Relaxed structures: P3m1 CuScS2(11-20) on P63/mmc MoSe2(0001)

1 cell of CuScS2(11-20) on 4 of MoSe2(0001), with [0001] along [1-100]; the film is strained by +2.6% and −4.2% in the plane and +0.8% along its normal. The learned potential PET-MAD placed the film on the substrate, for up to three pairs of terminations. DFT then relaxed up to 6 Å on each side of the interface, with the rest of the substrate held and the rest of the film rigid, and the same atoms of each slab alone.

The interface (12 Cu, 16 Mo, 24 S, 12 Sc and 32 Se atoms), relaxed in r2SCAN+rVV10:
96
Lattice="0 5.733 0 -6.6199 0 0 0 0 60.48" pbc="T T F"
Se -4.96 0.955 6.841
Se -1.65 0.955 6.841
Se -6.615 3.822 6.841
Se -3.305 3.822 6.841
Mo -6.617 1.91 8.496
Mo -3.307 1.91 8.496
Mo -4.962 4.777 8.496
Mo -1.652 4.777 8.496
Se -4.962 0.954 10.145
Se -1.653 0.954 10.145
Se -6.617 3.821 10.145
Se -3.307 3.821 10.145
Se -3.31 1.911 13.43
Se 0 1.911 13.43
Se -4.965 4.777 13.43
Se -1.655 4.777 13.43
Mo -4.965 0.956 15.089
Mo -1.655 0.956 15.089
Mo -3.31 3.822 15.089
Mo 0 3.822 15.089
Se -3.31 1.911 16.748
Se 0 1.911 16.748
Se -4.965 4.777 16.748
Se -1.655 4.777 16.748
Se -4.965 0.956 19.992
Se -1.655 0.956 19.992
Se -3.31 3.822 19.992
Se 0 3.822 19.992
Mo -3.31 1.911 21.652
Mo 0 1.911 21.652
Mo -4.965 4.777 21.652
Mo -1.655 4.777 21.652
Se -4.965 0.956 23.311
Se -1.655 0.956 23.311
Se -3.31 3.822 23.311
Se 0 3.822 23.311
Se -3.32 1.893 26.542
Se -4.979 4.762 26.546
Se -1.662 4.769 26.545
Se -0.006 1.897 26.562
Mo -4.964 0.934 28.212
Mo -1.67 0.945 28.206
Mo -3.318 3.807 28.196
Mo -0.013 3.812 28.209
Se -3.32 1.902 29.855
Se -0.002 1.89 29.881
Se -4.972 4.745 29.856
Se -1.672 4.777 29.86
S -4.456 0.544 32.739
S -2.018 3.149 32.808
Sc -6.539 1.795 33.032
Cu -3.859 4.256 33.326
Sc -3.22 1.714 34.579
S -1.009 0.439 34.728
S -5.399 3.28 34.682
Cu -0.996 3.953 34.669
S -4.308 0.464 36.556
Sc -6.494 1.745 36.613
S -2.088 3.225 36.575
Cu -4.256 3.971 36.581
S -1 0.456 38.435
Sc -3.187 1.726 38.435
S -5.395 3.233 38.435
Cu -0.975 3.968 38.435
S -4.31 0.456 40.313
Sc -6.497 1.726 40.313
S -2.085 3.233 40.312
Cu -4.285 3.968 40.313
S -1 0.456 42.19
Sc -3.187 1.726 42.191
S -5.395 3.233 42.19
Cu -0.975 3.968 42.19
S -4.31 0.456 44.068
Sc -6.497 1.726 44.068
S -2.085 3.233 44.067
Cu -4.285 3.968 44.068
S -1 0.456 45.945
Sc -3.187 1.726 45.946
S -5.395 3.233 45.945
Cu -0.975 3.968 45.946
S -4.31 0.456 47.823
Sc -6.497 1.726 47.823
S -2.085 3.233 47.823
Cu -4.285 3.968 47.823
Sc -3.191 1.742 49.632
S -0.993 0.481 49.723
S -5.402 3.208 49.678
Cu -0.946 3.991 49.678
S -4.365 0.418 51.475
S -2.074 3.284 51.579
Cu -4.347 3.933 51.595
Sc -6.572 1.683 51.771
Cu -0.528 4.29 52.955
Sc -3.244 1.749 53.134
S -5.306 3.124 53.499
S -1.195 0.536 53.643

The strained slab of P3m1 CuScS2(11-20) alone (12 Cu, 24 S and 12 Sc atoms), relaxed in r2SCAN+rVV10:
48
Lattice="0 5.733 0 -6.6199 0 0 0 0 34.56" pbc="T T F"
S -4.491 0.531 6.781
S -1.993 3.12 6.915
Sc -6.55 1.748 7.277
Cu -3.828 4.272 7.444
Sc -3.254 1.684 8.659
S -5.38 3.281 8.829
Cu -1.015 3.93 8.805
S -1.041 0.411 8.937
S -4.305 0.467 10.691
S -2.087 3.212 10.725
Cu -4.249 3.972 10.738
Sc -6.494 1.75 10.782
S -0.997 0.452 12.587
Sc -3.184 1.722 12.587
S -5.392 3.229 12.587
Cu -0.972 3.964 12.587
S -4.307 0.452 14.464
Sc -6.494 1.722 14.465
S -2.082 3.229 14.464
Cu -4.282 3.964 14.465
S -0.997 0.452 16.342
Sc -3.184 1.722 16.343
S -5.392 3.229 16.342
Cu -0.972 3.964 16.343
S -4.307 0.452 18.22
Sc -6.494 1.722 18.22
S -2.082 3.229 18.219
Cu -4.282 3.964 18.22
S -0.997 0.452 20.097
Sc -3.184 1.722 20.098
S -5.392 3.229 20.097
Cu -0.972 3.964 20.098
S -4.307 0.452 21.975
Sc -6.494 1.722 21.975
S -2.082 3.229 21.975
Cu -4.282 3.964 21.975
Sc -3.188 1.738 23.784
S -5.399 3.204 23.83
Cu -0.943 3.987 23.83
S -0.99 0.477 23.875
S -4.362 0.414 25.627
S -2.071 3.28 25.731
Cu -4.344 3.929 25.747
Sc -6.569 1.679 25.923
Cu -0.525 4.286 27.107
Sc -3.241 1.745 27.286
S -5.302 3.12 27.651
S -1.192 0.532 27.795
